Relaxed crystal structures

Ta8W56N (I4mm), no spin, relaxed in r2SCAN:
{"group": "I4mm", "cell": {"a": 12.715, "c": 12.854}, "sites": [["N", "2a", 0, 0, 0.125], ["W", "2a", 0, 0, 0.9747], ["W", "2a", 0, 0, 0.2747], ["W", "2a", 0, 0, 0.5045], ["W", "2a", 0, 0, 0.7454], ["W", "4b", 0, 0.5, 0.0001], ["W", "4b", 0, 0.5, 0.2499], ["Ta", "8d", 0.2498, 0, -0.0015], ["W", "8d", 0.2503, 0, 0.2519], ["Ta", "8d", 0.251, 0, 0.5012], ["W", "8d", 0.2509, 0, 0.7488], ["W", "8c", 0.2491, 0.2491, 0.0003], ["W", "8c", 0.249, 0.249, 0.2495], ["W", "8c", 0.1233, 0.1233, 0.1264], ["W", "8c", 0.1267, 0.1267, 0.3773], ["W", "8c", 0.1258, 0.1258, 0.626], ["W", "8c", 0.1264, 0.1264, 0.8702], ["W", "16e", 0.374, 0.1243, 0.1262], ["W", "16e", 0.3752, 0.1249, 0.3738]]}

TaW7 (P4/mmm), relaxed in BEEF-vdW:
{"group": "P4/mmm", "cell": {"a": 4.521, "c": 6.404}, "sites": [["Ta", "1a", 0, 0, 0], ["W", "1b", 0, 0, 0.5], ["W", "1c", 0.5, 0.5, 0], ["W", "1d", 0.5, 0.5, 0.5], ["W", "4i", 0, 0.5, 0.2523]]}
